Relaxed surfaces of AsLaZr4O11Sr3 (P21)

Miller indices refer to the conventional cell with roughly a = 5.8 Å, b = 5.8 Å, c = 17.9 Å, beta = 90.2°. A slab's termination, or an adsorbate's site, needn't be the most stable one. Unless it was free, the lattice is the bulk crystal's, which may come from another functional.

A (110) slab (6 As, 6 La, 66 O, 18 Sr and 24 Zr atoms), relaxed in r2SCAN with the first 40 atoms held:
120
Lattice="8.2515 0 0 -0.0245 17.9524 0 0 0 26.5306" pbc="T T F"
Sr 3.016 13.122 11.946
Sr 3.039 4.863 11.966
Sr 7.125 4.855 11.973
Sr 7.135 13.114 11.985
O 1.517 2.699 12.064
O 4.883 3.004 12.064
O 4.898 6.631 12.08
O 1.359 7.239 12.077
O 1.346 10.73 12.079
O 4.874 11.341 12.078
O 4.945 14.798 12.091
O 1.209 15.267 12.092
La 7.351 17.08 12.071
La 3.132 0.898 12.187
Sr 3.223 8.993 12.233
Sr 7.408 8.985 12.173
O 7.265 6.639 13.829
O 5.429 8.99 13.759
O 7.26 11.35 13.845
O 7.24 14.976 13.826
O 7.284 3.183 13.904
O 1.409 13.096 13.927
O 1.408 4.891 13.962
As 5.316 0.015 14.112
Zr 1.066 2.865 14.106
Zr 5.188 2.856 14.149
Zr 5.215 6.944 14.137
Zr 5.208 11.035 14.134
Zr 1.075 15.128 14.12
Zr 5.158 15.119 14.123
As 1.059 0.016 14.244
Zr 1.071 6.949 14.151
Zr 1.069 11.04 14.153
O 3.161 2.714 14.294
O 3.142 7.251 14.425
O 0.695 8.993 14.371
O 3.136 10.742 14.433
O 4.994 4.888 14.482
O 5.018 13.092 14.47
O 3.118 15.283 14.585
La 3.071 16.576 7.839
La 7.277 1.368 7.946
O 5.705 2.916 7.93
O 4.666 15.065 7.919
O 0.629 3.1 7.997
Sr 2.628 4.824 8.005
O 0.847 6.549 7.969
O 5.418 7.232 8.005
O 5.274 10.63 8.003
O 0.852 11.394 7.965
O 1.346 14.917 7.972
Sr 7.162 5.045 8.09
Sr 3.062 13.044 8.097
Sr 7.486 13.135 8.117
Sr 3.462 8.93 8.151
Sr 7.225 8.987 8.203
O 1.367 8.976 9.567
O 3.12 6.553 9.714
O 5.585 13.083 9.745
As 1.17 -0.001 9.787
O 3.108 3.205 9.754
O 3.121 11.393 9.829
As 5.081 17.925 9.816
O 5.571 4.874 9.948
Zr 5.135 2.875 9.951
Zr 5.161 6.927 10.027
Zr 1.074 6.968 9.979
Zr 1.09 10.996 9.962
Zr 5.2 11.03 10.012
O 3.091 14.793 10.016
Zr 5.145 15.102 10.019
Zr 1.012 2.83 10.061
Zr 1.045 15.146 10.06
O 7.242 2.575 10.18
O 7.258 7.27 10.231
O 7.253 10.65 10.223
O 0.727 13.089 10.211
O 0.804 4.87 10.309
O 4.765 8.971 10.265
O 7.217 15.257 10.328
O 5.559 2.62 16.182
O 0.85 2.969 16.174
Sr 3.088 4.842 16.245
O 0.815 6.646 16.212
O 5.507 7.198 16.202
O 5.516 10.77 16.196
O 0.805 11.362 16.215
O 0.805 14.831 16.196
O 5.497 15.339 16.186
Sr 7.2 4.783 16.283
Sr 7.121 13.138 16.255
Sr 3.07 13.159 16.288
La 3.192 17.19 16.335
Sr 3.193 8.979 16.417
La 7.245 0.701 16.489
Sr 7.345 8.993 16.483
O 3.142 15.263 17.762
O 3.149 6.841 17.94
O 3.149 11.038 17.901
O 3.161 2.943 17.955
O 5.286 4.839 17.99
O 1.139 8.983 17.989
O 5.117 13.11 17.956
Zr 5.171 2.77 18.118
Zr 5.248 6.94 18.15
Zr 5.222 11.033 18.143
Zr 5.284 15.19 18.111
O 7.289 2.647 18.173
Zr 1.116 2.811 18.154
Zr 1.061 6.861 18.163
Zr 1.074 11.123 18.164
Zr 0.982 15.097 18.151
O 1.034 4.817 18.412
O 7.28 7.001 18.393
O 5.103 8.98 18.373
O 7.276 11.049 18.366
O 7.255 14.912 18.421
O 1.286 13.125 18.502
As 1.126 17.925 18.473
As 5.166 0.003 18.595
